Relaxed surfaces of Sr2NiN2 (I4/mmm)

Miller indices refer to the conventional cell with roughly a = 3.8 Å, c = 12.4 Å. A slab's termination, or an adsorbate's site, needn't be the most stable one. Unless it was free, the lattice is the bulk crystal's, which may come from another functional.

A (110) slab (16 N, 8 Ni and 16 Sr atoms), relaxed in r2SCAN:
40
Lattice="6.7863 0 0 -2.4703 9.9025 0 0 0 23.5035" pbc="T T F"
Ni 0.001 0.001 7.677
Sr 2.837 1.712 7.742
Sr -0.677 3.237 7.744
Ni 2.16 4.952 7.677
Sr 4.995 6.663 7.742
Sr 1.481 8.188 7.744
N 5.188 0.691 7.791
N 3.757 4.258 7.792
N 0.559 5.642 7.791
N -0.871 9.21 7.792
Sr 5.106 0.717 10.413
N 2.679 1.77 10.369
Ni 1.079 2.464 10.378
N -0.522 3.156 10.368
Sr 3.838 4.21 10.411
Sr 0.478 5.668 10.413
N 4.837 6.721 10.369
Ni 3.237 7.415 10.378
N 1.636 8.108 10.368
Sr -0.791 9.161 10.411
N 5.187 0.67 13.135
Sr 2.76 1.723 13.09
Sr -0.6 3.182 13.092
N 3.76 4.235 13.136
Ni 2.159 4.927 13.126
N 0.558 5.621 13.135
Sr 4.918 6.674 13.09
Sr 1.558 8.133 13.092
N -0.869 9.186 13.136
Ni 4.317 9.879 13.126
N 2.678 1.75 15.712
N -0.52 3.133 15.712
N 4.836 6.701 15.712
N 1.638 8.084 15.712
Sr 5.029 0.728 15.761
Ni 1.078 2.439 15.827
Sr 3.914 4.155 15.76
Sr 0.4 5.679 15.761
Ni 3.236 7.391 15.827
Sr -0.715 9.106 15.76

A (001) slab (8 N, 4 Ni and 8 Sr atoms), relaxed in r2SCAN:
20
Lattice="3.8268 0 0 0 7.623 0 0 0 25.3165" pbc="T T F"
Sr 0 3.795 7.663
Sr 0 7.607 7.663
N 1.913 1.889 7.806
N 1.913 5.701 7.806
Ni 1.913 1.89 9.544
Ni 1.913 5.701 9.544
N 1.913 1.885 11.289
N 1.913 5.696 11.289
Sr 0 3.793 11.397
Sr 0 7.604 11.397
Sr 1.913 1.878 13.92
Sr 1.913 5.69 13.92
N 0 3.786 14.028
N 0 7.598 14.028
Ni 0 3.781 15.773
Ni 0 7.592 15.773
N 0 3.782 17.511
N 0 7.593 17.511
Sr 1.913 1.876 17.653
Sr 1.913 5.687 17.653
